Relaxed point defects in Ba2ZnO3 (C2/c)

Each is one defect in a periodic cell, named by the atoms that it adds and removes. Nearby atoms may have rearranged, and its site needn't be the most stable one. Unless it was free, the lattice is the bulk crystal's, which may come from another functional.

One interstitial S atom (Ba24O36SZn12, charge -2), loosely relaxed in r2SCAN:
73
Lattice="-8.7738 -5.6872 -0.0266 -8.7738 5.6872 -0.0266 0.7608 0 -12.5618" pbc="T T T"
O -3.731 -1.116 -12.209
O -9.562 -1.007 -12.198
O -6.56 4.593 -12.238
Ba -6.487 -1.112 -11.686
Ba -12.401 -0.992 -11.711
Ba -0.894 -1.014 -11.636
O -6.384 -3.803 -11.102
S -3.146 1.916 -10.984
O -9.297 2.053 -10.956
Ba -9.093 -3.223 -10.692
Ba -12.454 2.332 -10.668
Zn -15.339 0.02 -10.642
Zn -9.46 0.123 -10.568
Ba -6.648 2.47 -10.631
Zn -3.905 -0.226 -10.307
O -5.144 -1.694 -9.584
O -14.012 -0.914 -9.47
O -8.124 -0.878 -9.513
O -8.186 5.613 -9.528
O -2.309 -1.024 -9.359
O -11.062 -0.037 -9.436
O -5.235 0.838 -9.208
Zn -6.824 0.136 -8.4
Zn -1.027 0.106 -8.379
Ba -6.657 -3.274 -8.308
Zn -12.685 0.045 -8.335
Ba -9.935 2.418 -8.242
Ba -3.743 2.507 -8.113
O -9.872 -3.657 -7.998
O -12.853 1.914 -7.857
O -7.433 2.049 -7.898
Ba -9.658 -1.073 -7.295
Ba -4.01 -1.096 -7.295
Ba -6.907 4.57 -7.296
O -6.816 -1.036 -6.764
O -12.596 -1.03 -6.68
O -9.646 4.669 -6.749
O -6.995 -4.5 -5.877
O -9.97 1.176 -5.852
O -4.082 1.214 -5.845
Ba -9.772 -4.438 -5.398
Ba -12.71 1.242 -5.357
Ba -6.934 1.274 -5.421
O -9.522 -1.887 -4.635
O -3.688 -1.873 -4.625
O -6.579 3.796 -4.645
Ba -12.736 -2.268 -4.413
Ba -6.9 -2.269 -4.432
Ba -9.835 3.428 -4.438
Zn -15.639 0.02 -4.326
Zn -9.815 0.022 -4.269
Zn -3.973 0.034 -4.285
O -17.316 -0.015 -3.28
O -5.677 0.005 -3.259
O -11.44 0.017 -3.168
O -14.384 1.103 -3.227
O -2.686 1.107 -3.191
O -8.559 1.158 -3.206
Zn -13.114 0.016 -2.148
Zn -7.325 0.033 -2.137
Zn -1.391 0.039 -2.103
Ba -4.351 -2.301 -1.962
Ba -7.262 3.416 -1.968
Ba -10.223 -2.273 -1.93
O -13.396 -1.899 -1.777
O -7.576 -1.883 -1.777
O -10.502 3.826 -1.759
Ba -7.27 -4.461 -1.051
Ba -4.436 1.164 -1.147
Ba -10.186 1.283 -0.994
O -9.909 -4.499 -0.561
O -12.956 1.199 -0.588
O -7.174 1.186 -0.528

One interstitial S atom (Ba24O36SZn12), loosely relaxed in r2SCAN:
73
Lattice="-8.7738 -5.6872 -0.0266 -8.7738 5.6872 -0.0266 0.7608 0 -12.5618" pbc="T T T"
O -3.821 -1.252 -12.146
O -9.364 -1.016 -12.128
O -6.689 4.562 -12.086
O -11.283 -3.166 -12.02
Ba -6.608 -1.148 -11.656
Ba -12.564 -1.001 -11.684
Ba -9.547 4.546 -11.645
O -9.295 1.97 -10.867
O -6.308 -3.745 -10.843
S -3.486 1.876 -10.834
Ba -9.227 -3.308 -10.57
Ba -12.409 2.258 -10.646
Ba -6.707 2.361 -10.615
Zn -15.401 0.026 -10.506
Zn -9.495 0.034 -10.496
Zn -3.717 -0.337 -10.446
O -2.382 -1.224 -9.358
O -14.126 -1.009 -9.38
O -8.198 -1.036 -9.382
O -11.16 -0.01 -9.439
O 0.491 -0.021 -9.394
O -5.277 0.098 -9.381
Zn -12.798 0.017 -8.33
Zn -6.936 0.028 -8.301
Zn -1.159 0.012 -8.318
Ba -9.889 2.306 -8.187
Ba -6.869 -3.356 -8.13
O -13.053 1.945 -7.955
Ba -4.115 2.375 -7.977
O -10.201 -3.774 -7.936
O -7.221 1.942 -7.931
Ba -9.873 -1.21 -7.227
Ba -3.996 -1.178 -7.162
Ba -7.022 4.52 -7.215
O -12.632 -1.09 -6.695
O -6.775 -1.135 -6.704
O -9.774 4.561 -6.722
O -7.097 -4.573 -5.847
O -10.022 1.089 -5.842
O -4.183 1.121 -5.76
Ba -9.911 -4.515 -5.309
Ba -12.804 1.185 -5.34
Ba -7 1.171 -5.316
O -9.663 -1.969 -4.582
O -3.722 -1.947 -4.593
O -6.667 3.736 -4.618
Ba -9.895 3.338 -4.368
Ba -7.042 -2.356 -4.326
Ba -12.803 -2.305 -4.325
Zn -15.714 -0.035 -4.266
Zn -9.911 -0.058 -4.219
Zn -4.056 -0.054 -4.201
O -5.774 -0.111 -3.21
O -14.471 1.099 -3.198
O -8.647 1.079 -3.17
O -8.608 5.644 -3.203
O -11.554 0.009 -3.147
O -2.797 1.02 -3.081
Zn -13.216 -0.004 -2.119
Zn -7.438 -0.047 -2.097
Zn -1.444 -0.017 -2.033
Ba -4.368 -2.372 -1.949
Ba -7.393 3.4 -1.916
Ba -10.349 -2.385 -1.755
O -13.586 -1.898 -1.767
O -7.669 -1.949 -1.682
O -10.53 3.759 -1.692
Ba -4.613 1.093 -1.125
Ba -7.297 -4.491 -0.951
Ba -10.256 1.195 -0.962
O -9.83 -4.634 -0.461
O -13.032 1.147 -0.509
O -7.271 1.122 -0.49

One interstitial S atom (Ba24O36SZn12, charge +2), loosely relaxed in r2SCAN:
73
Lattice="-8.7738 -5.6872 -0.0266 -8.7738 5.6872 -0.0266 0.7608 0 -12.5618" pbc="T T T"
O -9.747 -1.08 -12.189
O -3.705 -1.041 -12.111
O -6.752 4.612 -12.123
Ba -12.398 -1.145 -11.656
Ba -6.358 -1.05 -11.663
Ba -9.54 4.564 -11.725
Ba -8.772 -3.258 -11.116
O -6.16 -3.74 -10.939
O -9.233 1.96 -10.943
O -2.617 1.621 -10.717
Ba -12.346 2.262 -10.69
Ba -6.737 2.405 -10.674
Zn -9.489 0.014 -10.557
Zn -15.315 0.047 -10.542
Zn -3.627 -0.167 -10.374
O -8.127 -1.006 -9.516
O -11.129 0.114 -9.457
O -8.25 -5.404 -9.436
S -11.123 -3.159 -9.443
O -2.355 -1.287 -9.432
O -14.131 -1.007 -9.398
O -5.236 0.28 -9.45
Zn -1.078 -0.177 -8.483
Zn -12.769 0.015 -8.358
Zn -6.943 0.049 -8.37
Ba -6.752 -3.285 -8.215
Ba -9.91 2.26 -8.226
O -2.112 1.59 -8.133
O -13.025 1.961 -7.972
O -7.322 1.95 -7.948
Ba -4.704 2.428 -7.783
Ba -9.861 -1.141 -7.253
Ba -3.943 -1.119 -7.164
Ba -7.126 4.646 -7.224
O -6.734 -1.076 -6.764
O -9.776 4.637 -6.773
O -12.515 -1.079 -6.724
O -7.153 -4.497 -5.885
O -9.972 1.079 -5.869
O -4.236 1.122 -5.708
Ba -12.77 1.188 -5.373
Ba -9.928 -4.48 -5.341
Ba -7.015 1.158 -5.279
O -9.538 -1.933 -4.67
O -6.654 3.764 -4.702
O -3.718 -1.926 -4.587
Ba -6.921 -2.313 -4.384
Ba -9.882 3.352 -4.401
Ba -12.827 -2.288 -4.331
Zn -15.716 -0.005 -4.315
Zn -9.864 -0.029 -4.244
Zn -4.02 -0.027 -4.161
O 0.151 -0.023 -3.262
O -11.51 -0.026 -3.177
O -14.43 1.043 -3.225
O -2.736 1.12 -3.152
O -8.59 1.041 -3.128
O -5.622 -0.025 -3.035
Zn -13.156 -0.029 -2.108
Zn -1.454 -0.029 -2.141
Ba -10.193 -2.289 -2.019
Zn -7.305 -0.007 -2.038
Ba -4.364 -2.335 -1.923
Ba -7.325 3.371 -1.942
O -13.483 -1.932 -1.682
O -10.528 3.76 -1.74
O -7.592 -1.925 -1.625
Ba -7.234 -4.526 -1.044
Ba -10.251 1.188 -0.98
Ba -4.314 1.211 -0.986
O -10.02 -4.568 -0.619
O -13.05 1.078 -0.484
O -7.095 1.186 -0.441

One interstitial S atom (Ba24O36SZn12, charge +4), loosely relaxed in r2SCAN:
73
Lattice="-8.7738 -5.6872 -0.0266 -8.7738 5.6872 -0.0266 0.7608 0 -12.5618" pbc="T T T"
O -6.749 4.223 -12.554
O -9.375 -1.092 -12.127
O -3.783 -1.048 -12.128
Ba -9.588 4.459 -11.688
Ba -6.499 -1.1 -11.607
Ba -11.964 -1.14 -11.438
O -6.313 -3.742 -10.944
O -9.205 1.923 -10.88
O -3.076 1.937 -10.919
Ba -9.263 -3.429 -10.707
Ba -12.445 2.37 -10.669
Zn -3.611 0.101 -10.505
Zn -9.315 0.023 -10.436
Zn -15.212 0.169 -10.325
Ba -6.786 2.45 -10.124
O -13.977 -1.047 -9.553
O -8.151 5.375 -9.583
O -8.097 -1.114 -9.423
O -2.383 -1.055 -9.448
O -11.009 0.02 -9.36
O -5.296 0.242 -9.447
Zn -12.727 -0.004 -8.364
Zn -1.027 -0.017 -8.414
Zn -6.896 -0.017 -8.309
Ba -10.018 2.329 -8.183
Ba -3.756 2.336 -8.237
O -9.919 -3.778 -8.056
Ba -6.958 -3.321 -8.137
O -13.075 1.903 -8.035
O -7.447 1.824 -7.796
Ba -4.05 -1.15 -7.284
Ba -9.78 -1.161 -7.212
Ba -6.924 4.48 -7.177
O -12.62 -1.171 -6.785
O -9.726 4.585 -6.794
O -6.75 -1.142 -6.722
O -7.016 -4.591 -5.878
O -4.17 1.119 -5.904
O -10.176 1.105 -5.732
Ba -12.891 1.102 -5.466
Ba -9.827 -4.492 -5.406
Ba -6.978 1.136 -5.364
O -6.563 3.777 -4.676
O -9.505 -1.946 -4.619
O -3.998 -1.915 -4.635
Ba -10.289 3.412 -4.619
Ba -12.79 -2.403 -4.462
Ba -6.863 -2.411 -4.467
Zn -15.669 -0.008 -4.288
Zn -4.056 0.028 -4.267
Zn -9.994 -0.096 -4.211
O -8.554 -5.65 -3.239
O -2.699 1.038 -3.211
O -14.419 1.086 -3.187
O -11.567 -0.431 -2.978
O -5.608 0.234 -3.042
O -8.692 0.853 -3.027
Ba -7.833 3.248 -2.558
Zn -7.291 -0.194 -2.311
Zn -1.42 -0.055 -2.146
Zn -13.11 0.201 -2.12
Ba -9.97 -2.395 -1.98
Ba -4.456 -2.24 -1.915
O -10.542 3.716 -1.853
O -7.378 -1.956 -1.629
O -14.237 -1.995 -1.288
Ba -7.257 -4.561 -0.989
Ba -4.104 1.141 -0.937
Ba -10.322 1.179 -0.903
O -10.005 -4.656 -0.53
O -13.036 1.088 -0.437
O -6.888 1.888 -0.352
S -6.302 3.274 -0.033

One interstitial S atom (Ba24O36SZn12, charge -1, atomic moments summing to 0.9 μB), loosely relaxed in r2SCAN:
73
Lattice="-8.7738 -5.6872 -0.0266 -8.7738 5.6872 -0.0266 0.7608 0 -12.5618" pbc="T T T"
O -3.715 -1.126 -12.214
O -9.559 -1.011 -12.194
O -6.634 4.61 -12.201
Ba -6.513 -1.093 -11.711
Ba -12.395 -0.978 -11.719
Ba -9.552 4.64 -11.681
O -6.304 -3.769 -11.036
S -3.211 1.949 -10.952
O -9.23 2.038 -10.957
Ba -9.127 -3.234 -10.688
Ba -12.397 2.339 -10.69
Ba -6.601 2.446 -10.66
Zn -15.316 0.04 -10.602
Zn -9.454 0.114 -10.569
Zn -3.741 -0.222 -10.422
O -5.137 -1.612 -9.575
O -8.173 -5.661 -9.49
O -14.015 -0.958 -9.464
O -8.15 -0.923 -9.496
O -11.078 0.053 -9.464
O -2.275 -1.077 -9.395
O -5.254 0.535 -9.265
Zn -12.702 0.056 -8.358
Zn -6.921 0.119 -8.352
Zn -1.047 0.102 -8.38
Ba -6.723 -3.277 -8.252
Ba -9.871 2.405 -8.247
Ba -3.892 2.465 -8.088
O -10 -3.67 -7.995
O -12.922 1.933 -7.906
O -7.293 2.048 -7.95
Ba -9.747 -1.11 -7.285
Ba -3.962 -1.121 -7.263
Ba -6.917 4.583 -7.284
O -9.659 4.659 -6.76
O -12.552 -1.037 -6.714
O -6.823 -1.044 -6.747
O -7.011 -4.494 -5.881
O -9.951 1.183 -5.876
O -4.11 1.194 -5.84
Ba -9.797 -4.432 -5.395
Ba -12.723 1.247 -5.377
Ba -6.92 1.27 -5.393
O -9.544 -1.881 -4.636
O -3.676 -1.879 -4.631
O -6.578 3.813 -4.648
Ba -12.729 -2.261 -4.415
Ba -6.922 -2.267 -4.413
Ba -9.831 3.425 -4.428
Zn -15.646 0.038 -4.315
Zn -9.822 0.034 -4.282
Zn -3.972 0.026 -4.276
O -17.312 0.012 -3.266
O -11.453 0.044 -3.187
O -5.669 0.001 -3.248
O -14.39 1.126 -3.223
O -2.687 1.109 -3.192
O -8.556 1.154 -3.209
Zn -13.119 0.037 -2.153
Zn -7.317 0.037 -2.14
Zn -1.388 0.055 -2.099
Ba -4.327 -2.296 -1.976
Ba -7.265 3.432 -1.962
Ba -10.221 -2.267 -1.938
O -13.399 -1.878 -1.77
O -7.582 -1.875 -1.756
O -10.478 3.834 -1.755
Ba -4.419 1.173 -1.15
Ba -7.265 -4.444 -1.027
Ba -10.178 1.284 -1.009
O -12.948 1.21 -0.575
O -9.925 -4.486 -0.543
O -7.159 1.188 -0.53

One interstitial S atom (Ba24O36SZn12, charge +1, atomic moments summing to 0.7 μB), loosely relaxed in r2SCAN:
73
Lattice="-8.7738 -5.6872 -0.0266 -8.7738 5.6872 -0.0266 0.7608 0 -12.5618" pbc="T T T"
O -9.679 -1.036 -12.19
O -3.737 -1.085 -12.124
O -6.753 4.598 -12.118
Ba -6.38 -1.065 -11.66
Ba -9.538 4.582 -11.697
Ba -12.336 -1.197 -11.602
Ba -8.849 -3.255 -11.113
O -2.926 1.789 -11.11
O -6.194 -3.733 -10.926
O -9.21 1.986 -10.926
Ba -12.362 2.309 -10.687
Ba -6.668 2.392 -10.678
Zn -15.319 0.047 -10.542
Zn -9.471 0.047 -10.544
Zn -3.616 -0.042 -10.448
S -11.14 -3.457 -9.46
O -8.148 -1.013 -9.5
O -11.129 0.139 -9.456
O -5.259 0.217 -9.465
O -8.227 -5.467 -9.421
O -2.355 -1.152 -9.43
O -14.112 -1.012 -9.412
Zn -12.786 0.046 -8.37
Zn -6.941 0.046 -8.37
Zn -1.097 -0.038 -8.409
Ba -6.815 -3.295 -8.208
Ba -9.893 2.309 -8.227
O -13.047 1.987 -7.987
O -7.286 1.954 -7.96
O -10.572 -3.91 -7.772
Ba -4.627 2.431 -7.783
Ba -9.926 -1.202 -7.314
Ba -3.945 -1.103 -7.191
Ba -7.108 4.625 -7.229
O -6.731 -1.09 -6.768
O -9.747 4.6 -6.761
O -12.581 -1.038 -6.724
O -7.107 -4.523 -5.863
O -9.986 1.084 -5.884
O -4.309 1.115 -5.688
Ba -12.778 1.204 -5.375
Ba -9.884 -4.503 -5.298
Ba -7.032 1.153 -5.301
O -9.555 -1.94 -4.651
O -6.637 3.741 -4.686
O -3.708 -1.927 -4.598
Ba -6.937 -2.315 -4.388
Ba -9.881 3.335 -4.399
Ba -12.818 -2.29 -4.338
Zn -15.687 -0.029 -4.301
Zn -9.876 -0.033 -4.271
Zn -4.034 -0.039 -4.165
O -8.582 5.596 -3.251
O -11.509 -0.012 -3.176
O -14.418 1.04 -3.212
O -5.662 -0.094 -3.072
O -8.601 1.038 -3.141
O -2.736 1.091 -3.149
Zn -13.144 -0.032 -2.083
Zn -7.332 -0.03 -2.052
Zn -1.439 -0.04 -2.134
Ba -10.2 -2.292 -2.011
Ba -4.362 -2.35 -1.926
Ba -7.313 3.372 -1.936
O -13.467 -1.939 -1.702
O -10.536 3.759 -1.728
O -7.608 -1.946 -1.641
Ba -7.218 -4.531 -1.022
Ba -10.24 1.206 -0.978
Ba -4.361 1.185 -1.025
O -9.943 -4.574 -0.636
O -13.034 1.086 -0.47
O -7.14 1.164 -0.462

One interstitial S atom (Ba24O36SZn12, charge +3, atomic moments summing to 0.9 μB), relaxed in r2SCAN:
73
Lattice="-8.7738 -5.6872 -0.0266 -8.7738 5.6872 -0.0266 0.7608 0 -12.5618" pbc="T T T"
O -9.745 -1.089 -12.188
O -3.693 -1.036 -12.108
O -6.757 4.619 -12.125
Ba -12.405 -1.124 -11.669
Ba -6.359 -1.046 -11.658
Ba -9.536 4.542 -11.715
Ba -8.765 -3.271 -11.126
O -6.166 -3.744 -10.942
O -9.236 1.945 -10.939
O -2.655 1.656 -10.691
Ba -12.35 2.249 -10.682
Ba -6.737 2.403 -10.674
Zn -9.49 -0.001 -10.552
Zn -15.314 0.044 -10.539
Zn -3.633 -0.185 -10.372
S -11.121 -3.134 -9.455
O -8.125 -1.024 -9.513
O -11.128 0.1 -9.454
O -8.257 -5.4 -9.444
O -2.354 -1.284 -9.43
O -14.132 -1.024 -9.398
O -5.227 0.28 -9.442
Zn -1.074 -0.185 -8.488
Zn -12.767 -0.002 -8.358
Zn -6.943 0.044 -8.373
Ba -6.751 -3.286 -8.215
O -2.063 1.647 -8.166
Ba -9.904 2.251 -8.233
O -13.022 1.946 -7.974
O -7.314 1.945 -7.944
Ba -4.709 2.413 -7.775
Ba -9.852 -1.122 -7.241
Ba -3.948 -1.142 -7.174
Ba -7.122 4.642 -7.228
O -6.729 -1.07 -6.762
O -9.788 4.65 -6.778
O -12.515 -1.091 -6.723
O -7.158 -4.502 -5.876
O -9.966 1.09 -5.854
O -4.207 1.12 -5.702
Ba -9.917 -4.469 -5.354
Ba -12.773 1.184 -5.384
Ba -7.028 1.162 -5.286
O -9.545 -1.925 -4.665
O -6.674 3.767 -4.696
O -3.736 -1.917 -4.586
Ba -6.92 -2.312 -4.388
Ba -9.884 3.359 -4.41
Ba -12.834 -2.273 -4.334
Zn -15.722 -0.007 -4.314
Zn -9.868 -0.026 -4.238
Zn -4.024 -0.03 -4.161
O 0.143 -0.003 -3.258
O -11.511 -0.02 -3.175
O -14.433 1.025 -3.227
O -2.736 1.094 -3.156
O -8.587 1.025 -3.124
O -5.615 -0.013 -3.037
Zn -13.154 -0.028 -2.112
Zn -1.454 -0.033 -2.142
Ba -10.189 -2.275 -2.019
Zn -7.299 -0.008 -2.037
Ba -4.36 -2.329 -1.915
Ba -7.328 3.373 -1.936
O -13.474 -1.926 -1.686
O -10.507 3.766 -1.742
O -7.576 -1.92 -1.626
Ba -7.221 -4.524 -1.04
Ba -10.247 1.184 -0.969
Ba -4.324 1.218 -0.974
O -10.069 -4.572 -0.625
O -13.058 1.089 -0.498
O -7.089 1.184 -0.447

One interstitial P atom (Ba24O36PZn12, charge -3), loosely relaxed in r2SCAN:
73
Lattice="-8.7738 -5.6872 -0.0266 -8.7738 5.6872 -0.0266 0.7608 0 -12.5618" pbc="T T T"
O -9.133 -1.082 -12.317
O -3.685 -1.193 -12.173
O -6.728 4.559 -12.211
Ba -12.815 -1.464 -11.802
Ba -6.467 -1.215 -11.724
Ba -9.479 4.495 -11.656
O -6.508 -3.661 -11.192
O -3.196 1.804 -11.042
O -9.269 1.956 -10.995
Ba -9.435 -3.29 -10.741
Ba -6.687 2.046 -10.691
Zn -3.552 -0.05 -10.55
Zn -9.312 -0.007 -10.628
Ba -12.615 2.177 -10.624
Zn -15.299 -0.097 -10.481
O -5.514 3.847 -9.65
O -7.938 -1.021 -9.516
P -11.144 -0.58 -9.543
O 0.489 -0.035 -9.543
O -2.306 -1.09 -9.43
O -5.144 0.047 -9.42
O -14.237 0.733 -9.067
Zn -1.032 0.019 -8.36
Zn -6.771 0.014 -8.327
Ba -9.855 2.345 -8.255
Ba -3.821 2.432 -8.335
Ba -7.035 -3.343 -8.237
Zn -12.66 0.211 -8.132
O -9.919 -3.743 -7.958
O -7.256 1.846 -7.886
O -12.418 2.145 -7.631
Ba -6.764 4.497 -7.42
Ba -9.523 -1.189 -7.16
Ba -3.901 -1.093 -7.236
O -6.681 -1.113 -6.696
O -9.705 4.596 -6.745
O -12.859 -1.054 -6.625
O -7.084 -4.55 -5.864
O -9.87 1.067 -5.791
O -4.084 1.181 -5.82
Ba -9.82 -4.5 -5.387
Ba -6.904 1.214 -5.365
Ba -12.644 1.215 -5.285
O -9.453 -1.955 -4.577
O -6.685 3.714 -4.634
O -3.676 -1.922 -4.543
Ba -9.816 3.369 -4.454
Ba -6.801 -2.367 -4.399
Ba -12.805 -2.335 -4.417
Zn -15.687 -0.054 -4.344
Zn -9.782 -0.051 -4.192
Zn -3.955 -0.007 -4.247
O -5.613 -0.021 -3.207
O -14.403 1.013 -3.228
O -2.683 1.084 -3.183
O -8.586 5.642 -3.244
O -11.451 -0.094 -3.128
O -8.564 1.074 -3.117
Zn -13.164 -0.083 -2.123
Zn -1.445 -0.053 -2.115
Zn -7.255 -0.041 -2.119
Ba -10.108 -2.355 -1.988
Ba -7.347 3.322 -1.983
Ba -4.375 -2.379 -1.908
O -13.477 -2.006 -1.85
O -7.445 -1.974 -1.808
O -10.503 3.725 -1.782
Ba -7.316 -4.553 -0.995
Ba -4.301 1.135 -1.013
Ba -10.304 1.17 -0.977
O -10.098 -4.589 -0.558
O -6.99 1.134 -0.579
O -13.079 1.032 -0.511

One interstitial P atom (Ba24O36PZn12, charge -1), loosely relaxed in r2SCAN:
73
Lattice="-8.7738 -5.6872 -0.0266 -8.7738 5.6872 -0.0266 0.7608 0 -12.5618" pbc="T T T"
O -3.623 -1.112 -12.086
O -9.925 -1.036 -12.143
O -6.692 4.52 -12.093
Ba -12.433 -1.202 -11.671
Ba -9.462 4.485 -11.653
Ba -6.289 -1.076 -11.498
Ba -9.322 -3.287 -10.908
O -9.181 1.932 -10.918
O -3.253 1.963 -10.908
O -6.109 -3.804 -10.815
Ba -12.324 2.291 -10.702
Zn -9.495 0.022 -10.555
Ba -6.564 2.368 -10.644
Zn -15.27 -0.004 -10.522
Zn -3.481 0.067 -10.491
O -8.128 -1.007 -9.52
O -16.925 -0.024 -9.485
O -14.009 -1.103 -9.437
O -2.289 -1.072 -9.407
O -11.106 0.069 -9.406
O -5.141 0.135 -9.363
Zn -12.772 0.04 -8.374
Zn -6.872 0.065 -8.393
Zn -1.023 0.068 -8.37
Ba -6.92 -3.37 -8.289
Ba -3.873 2.368 -8.268
Ba -9.817 2.359 -8.242
O -10.023 -3.705 -8.038
O -13.051 1.955 -7.989
O -7.221 1.957 -8.003
Ba -9.79 -1.151 -7.311
Ba -3.942 -1.169 -7.271
Ba -6.894 4.502 -7.267
O -12.619 -1.107 -6.768
O -6.754 -1.105 -6.83
O -9.69 4.602 -6.771
O -7.076 -4.581 -5.916
O -9.943 1.131 -5.891
O -4.113 1.141 -5.911
Ba -9.825 -4.471 -5.382
Ba -12.686 1.169 -5.39
Ba -6.933 1.202 -5.408
O -9.577 -1.91 -4.753
O -6.628 3.75 -4.679
Ba -6.824 -2.359 -4.579
O -3.754 -1.928 -4.649
Ba -12.811 -2.335 -4.482
Ba -9.848 3.38 -4.418
Zn -15.687 -0.019 -4.315
Zn -4.009 -0.004 -4.287
Zn -9.755 -0.02 -4.25
O -14.346 0.986 -3.274
O -11.422 0.025 -3.19
O -5.661 0.104 -3.238
O -2.714 1.03 -3.215
O -8.555 1.266 -3.243
O -8.56 5.629 -3.197
Zn -1.443 -0.054 -2.095
Zn -13.078 -0.026 -2.13
Zn -7.283 0.232 -2.108
Ba -10.465 -2.395 -2.013
Ba -4.275 -2.363 -1.965
Ba -7.28 3.392 -1.99
O -13.404 -1.937 -1.77
P -7.523 -1.954 -1.749
O -10.426 3.703 -1.737
Ba -15.944 0.985 -0.968
Ba -10.151 1.134 -0.979
Ba -4.351 1.147 -0.958
O -8.453 -2.54 -0.491
O -1.59 0.982 -0.463
O -13.016 1.128 -0.525
O -7.104 1.29 -0.442

One interstitial P atom (Ba24O36PZn12, charge +1), loosely relaxed in r2SCAN:
73
Lattice="-8.7738 -5.6872 -0.0266 -8.7738 5.6872 -0.0266 0.7608 0 -12.5618" pbc="T T T"
O -3.801 -1.16 -12.107
O -9.792 -1.148 -12.082
O -6.702 4.572 -12.078
Ba -12.488 -1.184 -11.617
Ba -6.553 -1.179 -11.64
Ba -9.475 4.471 -11.618
O -6.253 -3.734 -10.93
O -9.217 1.903 -10.879
O -3.378 1.926 -10.886
Ba -9.521 -3.376 -10.671
Ba -12.401 2.311 -10.689
Ba -6.575 2.352 -10.645
Zn -15.337 0.045 -10.539
Zn -9.519 -0.005 -10.513
Zn -3.62 0.008 -10.499
O -8.199 -1.101 -9.504
O -5.305 -0.044 -9.483
O -8.216 -5.643 -9.441
O -2.349 -1.07 -9.419
O -14.064 -1.023 -9.423
O -11.098 0.013 -9.335
Zn -6.949 0.027 -8.42
Ba -6.904 -3.363 -8.296
Zn -12.791 0.016 -8.331
Zn -1.092 0.056 -8.34
Ba -9.851 2.335 -8.242
Ba -4.003 2.337 -8.206
O -10.152 -3.719 -7.979
O -7.254 1.932 -8.025
O -13.049 1.931 -7.938
Ba -9.819 -1.206 -7.374
Ba -3.967 -1.17 -7.28
Ba -6.983 4.515 -7.287
O -6.87 -1.118 -6.827
O -12.601 -1.169 -6.726
O -9.783 4.628 -6.746
O -7.209 -4.578 -5.931
O -4.128 1.107 -5.893
O -9.896 0.938 -5.816
Ba -9.863 -4.472 -5.357
Ba -12.576 1.061 -5.371
Ba -7.061 1.175 -5.431
Ba -6.431 -2.468 -4.7
O -6.807 3.747 -4.718
O -3.8 -1.936 -4.6
Ba -13.101 -2.418 -4.402
Ba -9.864 3.463 -4.383
Zn -15.757 -0.016 -4.335
Zn -4.051 -0.006 -4.252
Zn -9.78 0.087 -4.049
O -8.856 -1.811 -3.647
O -5.686 0.456 -3.251
O -14.322 0.867 -3.338
O -11.468 -0.237 -3.2
O 0.148 0.011 -3.19
O -8.659 1.448 -3.193
O -2.755 0.987 -3.147
Zn -7.308 0.41 -2.196
O -6.704 -2.358 -2.115
P -8.141 -1.662 -2.132
Zn -13.15 -0.06 -2.094
Zn -1.469 -0.038 -2.039
Ba -4.172 -2.425 -1.872
Ba -7.369 3.486 -1.921
Ba -10.873 -2.509 -1.765
O -13.511 -1.948 -1.654
O -10.391 3.733 -1.66
Ba -7.403 -4.551 -0.976
Ba -10.166 1.121 -0.902
Ba -4.514 1.088 -0.902
O -12.936 1.083 -0.505
O -10.128 -4.651 -0.418
O -7.148 1.244 -0.427

One interstitial P atom (Ba24O36PZn12, charge +3), loosely relaxed in r2SCAN:
73
Lattice="-8.7738 -5.6872 -0.0266 -8.7738 5.6872 -0.0266 0.7608 0 -12.5618" pbc="T T T"
P -10.521 -3.318 -12.508
O -3.762 -1.058 -12.169
O -9.88 -1.885 -12.141
O -6.765 4.639 -12.067
Ba -12.627 -1.161 -11.695
Ba -6.443 -1.16 -11.676
Ba -9.512 4.58 -11.613
O -2.571 1.874 -11.171
O -9.399 1.921 -10.968
O -6.214 -3.735 -10.743
Ba -12.332 2.299 -10.679
Ba -6.802 2.391 -10.62
Zn -15.326 0.032 -10.454
Zn -3.581 -0.021 -10.546
Zn -9.497 0.121 -10.341
Ba -8.923 -3.293 -10.087
O -8.086 -0.878 -9.55
O -5.195 0.419 -9.608
O -11.173 -0.191 -9.531
O -14.05 -1.072 -9.404
O -2.362 -1.042 -9.423
O -8.192 5.604 -9.348
Zn -6.783 0.095 -8.396
Zn -12.733 -0.013 -8.338
Zn -1.087 0.013 -8.307
Ba -3.933 2.41 -8.185
Ba -9.914 2.399 -8.148
Ba -6.52 -3.398 -7.972
O -12.805 1.93 -7.961
O -7.288 1.943 -7.983
O -10.156 -3.766 -7.892
Ba -9.794 -1.13 -7.243
Ba -3.905 -1.084 -7.178
Ba -6.935 4.484 -7.193
O -6.626 -1.09 -6.851
O -12.636 -1.112 -6.7
O -9.776 4.59 -6.716
O -10.036 1.153 -5.873
O -7.054 -4.584 -5.8
O -4.168 1.18 -5.84
Ba -9.868 -4.473 -5.385
Ba -7.016 1.182 -5.387
Ba -12.745 1.162 -5.319
O -9.391 -1.839 -4.78
O -3.731 -1.9 -4.586
O -6.867 3.785 -4.544
Ba -13.015 -2.324 -4.365
Ba -6.802 -2.315 -4.396
Ba -9.858 3.349 -4.447
Zn -9.903 0.014 -4.289
Zn -4.066 0.008 -4.258
Zn -15.753 0.025 -4.174
O -5.791 -0.006 -3.265
O -11.515 -0.205 -3.154
O -14.423 1.116 -3.159
O -8.701 1.116 -3.176
O -2.815 1.052 -3.081
O -8.636 -5.397 -3.016
Ba -10.035 -2.41 -2.381
Zn -1.579 -0.107 -2.203
Zn -7.475 -0.009 -2.157
Zn -13.205 -0.049 -2.105
Ba -4.354 -2.332 -1.923
Ba -7.563 3.445 -1.89
O -13.799 -1.867 -1.74
O -7.566 -1.909 -1.711
O -10.491 3.763 -1.651
Ba -4.834 1.182 -1.18
Ba -10.298 1.102 -0.979
Ba -7.229 -4.458 -0.894
O -13.007 1.082 -0.469
O -7.434 1.101 -0.467
O -10.023 -4.298 -0.092
